Relaxed crystal structures

Ba3CdOs2O9 (P-3m1), relaxed in r2SCAN:
{"group": "P-3m1", "cell": {"a": 5.813, "c": 7.144}, "sites": [["Ba", "1a", 0, 0, 0], ["Ba", "2d", "1/3", "2/3", 0.3393], ["Cd", "1b", 0, 0, 0.5], ["Os", "2d", "1/3", "2/3", 0.8419], ["O", "3e", 0.5, 0, 0], ["O", "6i", 0.1783, 0.8217, 0.6865]]}

Ba3In2UO9 (P-3m1), relaxed in r2SCAN:
{"group": "P-3m1", "cell": {"a": 6.014, "c": 7.417}, "sites": [["Ba", "1a", 0, 0, 0], ["Ba", "2d", "1/3", "2/3", 0.3012], ["U", "1b", 0, 0, 0.5], ["In", "2d", "1/3", "2/3", 0.8387], ["O", "3e", 0.5, 0, 0], ["O", "6i", 0.1625, 0.8375, 0.6622]]}

Ba3MgPa2O9 (P-3m1), relaxed in r2SCAN:
{"group": "P-3m1", "cell": {"a": 6.074, "c": 7.518}, "sites": [["Ba", "1a", 0, 0, 0], ["Ba", "2d", "1/3", "2/3", 0.3499], ["Mg", "1b", 0, 0, 0.5], ["Pa", "2d", "1/3", "2/3", 0.8198], ["O", "3e", 0.5, 0, 0], ["O", "6i", 0.1656, 0.8344, 0.6635]]}

Ba3Sc2UO9 (P-3m1), relaxed in r2SCAN:
{"group": "P-3m1", "cell": {"a": 5.942, "c": 7.335}, "sites": [["Ba", "1a", 0, 0, 0], ["Ba", "2d", "1/3", "2/3", 0.3144], ["U", "1b", 0, 0, 0.5], ["Sc", "2d", "1/3", "2/3", 0.8487], ["O", "3e", 0.5, 0, 0], ["O", "6i", 0.1647, 0.8353, 0.6642]]}

Ba3MgPa2O9 (Cm), relaxed in r2SCAN:
{"group": "Cm", "cell": {"a": 10.515, "b": 6.07, "c": 7.524, "beta": 90.07}, "sites": [["Ba", "2a", 0, 0, 0], ["Ba", "2a", 0.3327, 0, 0.3514], ["Ba", "2a", 0.6658, 0, 0.649], ["Mg", "2a", -0.003, 0, 0.5004], ["Pa", "2a", 0.3349, 0, 0.8215], ["Pa", "2a", 0.6676, 0, 0.1797], ["O", "2a", 0.5158, 0, 0.9766], ["O", "4b", 0.2651, 0.2488, 0.0133], ["O", "2a", 0.1613, 0, 0.6724], ["O", "4b", 0.413, 0.2509, 0.6609], ["O", "2a", 0.8276, 0, 0.3473], ["O", "4b", 0.5772, 0.2518, 0.3313]]}

Ba3Zr2TeO9 (P-3m1), relaxed in r2SCAN:
{"group": "P-3m1", "cell": {"a": 5.999, "c": 7.353}, "sites": [["Ba", "1a", 0, 0, 0], ["Ba", "2d", "1/3", "2/3", 0.3357], ["Zr", "2d", "1/3", "2/3", 0.8383], ["Te", "1b", 0, 0, 0.5], ["O", "3e", 0.5, 0, 0], ["O", "6i", 0.17, 0.83, 0.6717]]}

Ba3ThZr2O9 (P321), relaxed in r2SCAN:
{"group": "P321", "cell": {"a": 6.08, "c": 7.547}, "sites": [["Ba", "1a", 0, 0, 0], ["Ba", "2d", "1/3", "2/3", 0.3141], ["Th", "1b", 0, 0, 0.5], ["Zr", "2d", "1/3", "2/3", 0.84], ["O", "3e", 0.4686, 0, 0], ["O", "6g", 0.1373, 0.7923, 0.6823]]}

RaBa3Nb2O9 (P321), relaxed in PBEsol:
{"group": "P321", "cell": {"a": 5.956, "c": 8.168}, "sites": [["Ra", "1a", 0, 0, 0], ["Ba", "2d", "1/3", "2/3", 0.2564], ["Ba", "1b", 0, 0, 0.5], ["Nb", "2d", "1/3", "2/3", 0.8353], ["O", "3e", 0.4749, 0, 0], ["O", "6g", 0.128, 0.773, 0.7202]]}

RaBa3Nb2O9 (P3), relaxed in PBEsol:
{"group": "P3", "cell": {"a": 5.937, "c": 8.154}, "sites": [["Ba", "1a", 0, 0, 0], ["Ra", "1b", "1/3", "2/3", 0.2704], ["Ba", "1c", "2/3", "1/3", 0.742], ["Ba", "1a", 0, 0, 0.5015], ["Nb", "1b", "1/3", "2/3", 0.8369], ["Nb", "1c", "2/3", "1/3", 0.1607], ["O", "3d", 0.4721, 0, -0.0017], ["O", "3d", 0.1275, 0.7738, 0.7206], ["O", "3d", 0.7937, 0.1444, 0.276]]}

RaBa3Ta2O9 (P3), relaxed in r2SCAN:
{"group": "P3", "cell": {"a": 5.98, "c": 8.143}, "sites": [["Ba", "1a", 0, 0, 0], ["Ra", "1b", "1/3", "2/3", 0.2824], ["Ba", "1c", "2/3", "1/3", 0.7313], ["Ba", "1a", 0, 0, 0.5013], ["Ta", "1b", "1/3", "2/3", 0.84], ["Ta", "1c", "2/3", "1/3", 0.1577], ["O", "3d", 0.4767, 0.0003, -0.002], ["O", "3d", 0.1351, 0.7782, 0.7195], ["O", "3d", 0.7967, 0.1509, 0.2768]]}

RaBa3Ta2O9 (P3), relaxed in PBEsol:
{"group": "P3", "cell": {"a": 5.937, "c": 8.118}, "sites": [["Ba", "1a", 0, 0, 0], ["Ra", "1b", "1/3", "2/3", 0.2779], ["Ba", "1c", "2/3", "1/3", 0.7345], ["Ba", "1a", 0, 0, 0.5012], ["Ta", "1b", "1/3", "2/3", 0.8391], ["Ta", "1c", "2/3", "1/3", 0.1578], ["O", "3d", 0.4718, 0, -0.0022], ["O", "3d", 0.1266, 0.7719, 0.7192], ["O", "3d", 0.7917, 0.1431, 0.2763]]}

RaBa3Ta2O9 (P321), relaxed in PBEsol:
{"group": "P321", "cell": {"a": 5.914, "c": 8.403}, "sites": [["Ba", "1a", 0, 0, 0], ["Ba", "2d", "1/3", "2/3", 0.2511], ["Ra", "1b", 0, 0, 0.5], ["Ta", "2d", "1/3", "2/3", 0.8427], ["O", "3e", 0.4674, 0, 0], ["O", "6g", 0.1245, 0.7721, 0.73]]}

RaBa3Nb2O9 (P321), relaxed in r2SCAN:
{"group": "P321", "cell": {"a": 6.007, "c": 8.203}, "sites": [["Ra", "1a", 0, 0, 0], ["Ba", "2d", "1/3", "2/3", 0.2591], ["Ba", "1b", 0, 0, 0.5], ["Nb", "2d", "1/3", "2/3", 0.8353], ["O", "3e", 0.4777, 0, 0], ["O", "6g", 0.135, 0.7779, 0.72]]}

RaBa3Ta2O9 (P-6), relaxed in r2SCAN:
{"group": "P-6", "cell": {"a": 6.077, "c": 8.467}, "sites": [["Ra", "1c", "1/3", "2/3", 0], ["Ba", "1d", "1/3", "2/3", 0.5], ["Ba", "2i", "2/3", "1/3", 0.22], ["Ta", "2g", 0, 0, 0.1799], ["O", "3j", 0.8198, 0.1089, 0], ["O", "6l", 0.2228, 0.91, 0.2787]]}

RaBa3Ta2O9 (P321), relaxed in r2SCAN:
{"group": "P321", "cell": {"a": 5.999, "c": 8.152}, "sites": [["Ra", "1a", 0, 0, 0], ["Ba", "2d", "1/3", "2/3", 0.2679], ["Ba", "1b", 0, 0, 0.5], ["Ta", "2d", "1/3", "2/3", 0.8384], ["O", "3e", 0.4774, 0, 0], ["O", "6g", 0.1344, 0.7762, 0.7193]]}
